Relaxed surfaces of SrBr2 (Pbca)

Miller indices refer to the conventional cell with roughly a = 14.4 Å, b = 7.6 Å, c = 7.4 Å. A slab's termination, or an adsorbate's site, needn't be the most stable one. Unless it was free, the lattice is the bulk crystal's, which may come from another functional.

A (211) slab (48 Br and 24 Sr atoms), relaxed in r2SCAN:
72
Lattice="10.6295 0 0 -0.4121 17.932 0 0 0 27.7742" pbc="T T F"
Br 1.189 0.686 7.732
Br 10.266 7.838 8.143
Br 7.409 16.811 8.094
Br 9.001 3.742 8.164
Br 3.807 12.478 8.345
Br 3.725 4.233 8.506
Br 9.027 12.95 8.588
Br 3.533 16.102 9.17
Br 6.253 8.095 9.301
Sr 6.185 14.409 9.29
Sr 0.736 5.301 9.378
Sr 3.5 1.229 9.491
Sr 9.47 0.9 9.579
Sr 8.808 9.988 9.603
Sr 1.276 14.059 9.611
Sr 6.538 4.957 9.661
Sr 3.918 9.951 10.088
Br 6.484 1.927 10.348
Br 1.022 10.997 10.405
Br 6.411 11.594 10.904
Br 1.221 2.7 11.002
Br 2.429 7.35 10.966
Br -0.338 16.259 10.983
Br 8.985 5.588 11.43
Br 6.262 15.476 12.122
Br 5.077 4.761 12.395
Br 2.463 13.751 12.428
Br 3.835 0.454 12.527
Br 9.133 9.372 12.63
Br 9.164 1.148 12.892
Br 3.84 10.051 13.169
Sr 0.956 11.276 13.535
Br 9.085 13.012 13.47
Sr 6.269 2.159 13.563
Sr 8.828 16.061 13.727
Sr 3.452 6.904 13.824
Sr 1.39 1.871 14.047
Sr 6.766 11.028 13.951
Sr 9.261 6.656 14.239
Sr 3.949 15.773 14.211
Br 1.132 4.92 14.304
Br 6.377 7.881 14.605
Br 1.053 16.784 14.882
Br 1.085 8.56 15.145
Br 6.383 17.478 15.247
Br 7.755 4.181 15.346
Br 5.141 13.171 15.379
Br 3.955 2.456 15.652
Br 1.233 12.344 16.344
Br 10.555 1.673 16.791
Br 7.788 10.582 16.808
Br 8.996 15.232 16.773
Br 3.806 6.338 16.87
Br 9.196 6.935 17.369
Br 3.733 16.005 17.426
Sr 6.3 7.981 17.686
Sr 3.68 12.975 18.113
Sr 8.942 3.873 18.163
Sr 1.409 7.944 18.171
Sr 0.748 17.032 18.196
Sr 6.718 16.703 18.284
Sr 9.482 12.631 18.396
Sr 4.032 3.523 18.484
Br 3.965 9.837 18.473
Br 6.684 1.83 18.604
Br 1.191 4.982 19.186
Br 6.493 13.699 19.268
Br 6.41 5.454 19.429
Br -0.048 10.094 19.631
Br 1.217 14.19 19.61
Br 2.809 1.121 19.681
Br 9.029 17.246 20.042

A (210) slab (32 Br and 16 Sr atoms), relaxed in r2SCAN:
48
Lattice="7.369 0 0 0 21.0588 0 0 0 24.057" pbc="T T F"
Br 0.018 6.412 7.696
Br 3.667 16.941 7.696
Br 3.776 6.795 7.847
Br 0.954 10.29 7.837
Br 7.277 17.324 7.847
Br 2.73 20.819 7.837
Sr 5.407 4.262 8.507
Sr 5.647 14.792 8.507
Sr 5.79 8.958 8.668
Sr 5.264 19.487 8.668
Br 6.412 1.375 8.808
Br 4.642 11.904 8.808
Br 2.594 3.568 9.388
Br 1.091 14.097 9.388
Sr 1.792 6.462 10.186
Sr 1.893 16.992 10.186
Sr 1.721 0.824 10.443
Sr 1.963 11.353 10.443
Br 3.753 8.84 11.047
Br 7.301 19.369 11.047
Br 6.457 5.071 11.145
Br 4.597 15.601 11.145
Br 0.084 8.859 11.278
Br 3.601 19.389 11.278
Br 3.768 1.67 12.779
Br 7.285 12.199 12.779
Br 2.773 5.458 12.912
Br 0.912 15.988 12.912
Br 0.068 1.689 13.01
Br 3.616 12.219 13.01
Sr 5.406 9.705 13.614
Sr 5.648 20.235 13.614
Sr 5.476 4.067 13.871
Sr 5.577 14.597 13.871
Br 6.278 6.961 14.668
Br 4.775 17.491 14.668
Br 2.727 9.155 15.249
Br 0.957 19.684 15.249
Sr 2.105 1.571 15.389
Sr 1.579 12.101 15.389
Sr 1.723 6.267 15.55
Sr 1.962 16.797 15.55
Br 4.639 0.239 16.22
Br 0.092 3.734 16.21
Br 6.415 10.769 16.22
Br 3.593 14.264 16.21
Br 3.702 4.118 16.361
Br 7.351 14.647 16.361

A (111) slab (48 Br and 24 Sr atoms), relaxed in r2SCAN with the first 28 atoms held:
72
Lattice="10.6295 0 0 5.1087 15.393 0 0 0 30.6958" pbc="T T F"
Sr 11.84 12.375 12.293
Br 10.065 5.945 12.685
Br 10.369 14.944 13.027
Sr 8.595 8.515 13.418
Br 8.956 1.912 13.891
Sr 3.773 8.351 13.862
Br 11.527 9.614 13.874
Br 6.288 14.535 14.14
Br 3.658 2.721 14.17
Br 6.195 10.412 14.186
Sr 11.356 3.855 14.534
Br 6.278 6.697 14.526
Sr 6.533 3.691 14.979
Br 13.13 12.77 15.056
Br 2.196 6.287 15.64
Sr 8.793 15.366 15.717
Br 9.048 12.361 16.17
Sr 14.6 15.203 16.162
Br 6.559 0.943 16.526
Br 9.131 8.646 16.51
Br 9.038 4.522 16.556
Br 1.262 1.753 16.805
Br 3.799 9.443 16.821
Sr 11.553 10.706 16.833
Sr 6.731 10.543 17.278
Br 4.957 4.113 17.669
Br 5.261 13.112 18.011
Sr 3.486 6.683 18.403
Br 4.932 7.457 7.39
Br 11.17 7.952 8.482
Br 3.383 3.847 8.889
Br 8.868 4.32 8.929
Br 6.078 11.109 8.859
Sr 3.357 9.391 9.008
Br 6.247 1.126 9.146
Sr 8.956 10.088 9.091
Br 11.654 11.555 9.192
Sr 5.933 5.467 9.376
Sr 11.563 5.338 10.007
Br 7.56 14.622 9.98
Br 7.495 7.881 10.598
Sr 8.571 1.846 10.808
Sr 3.949 1.569 11.037
Br 3.456 6.917 11.107
Br 14.08 14.254 11.205
Br 0.959 2.678 11.515
Br 3.697 10.606 11.739
Sr 6.063 12.704 11.67
Br 6.313 3.737 11.87
Br 8.912 11.266 11.855
Br 6.414 7.792 18.841
Br 9.013 15.32 18.826
Sr 9.263 6.353 19.026
Br 11.629 8.452 18.957
Br 9.258 0.987 19.181
Br 11.876 4.804 19.491
Br 11.87 12.14 19.589
Sr 6.268 2.095 19.659
Sr 1.646 1.819 19.888
Br 7.831 11.177 20.098
Br 7.766 4.435 20.715
Sr 14.393 13.719 20.689
Sr 9.393 13.59 21.32
Br 3.971 2.538 21.55
Br 3.672 7.503 21.504
Sr 6.37 8.969 21.605
Sr 11.969 9.667 21.688
Br 9.248 7.949 21.837
Br 6.458 14.738 21.767
Br 11.943 15.211 21.806
Br 4.156 11.105 22.214
Br 10.394 11.601 23.305

A (100) slab (16 Br and 8 Sr atoms), relaxed in r2SCAN:
24
Lattice="7.369 0 0 0 7.6605 0 0 0 28.5072" pbc="T T F"
Br 0.924 4.823 7.698
Br 4.609 6.668 7.698
Sr 5.734 4.33 9.156
Sr 2.05 7.161 9.156
Br 0.031 1.782 10.152
Br 3.715 2.048 10.152
Br 3.748 5.613 11.245
Br 0.063 5.878 11.245
Sr 5.412 0.394 12.26
Sr 1.728 3.437 12.26
Br 2.573 0.818 13.554
Br 6.257 3.012 13.554
Br 2.573 4.648 14.954
Br 6.257 6.843 14.954
Sr 5.412 4.224 16.248
Sr 1.728 7.267 16.248
Br 3.748 1.783 17.262
Br 0.063 2.047 17.262
Br 0.031 5.613 18.356
Br 3.715 5.878 18.356
Sr 5.734 0.499 19.351
Sr 2.05 3.331 19.351
Br 0.924 0.993 20.809
Br 4.609 2.837 20.809
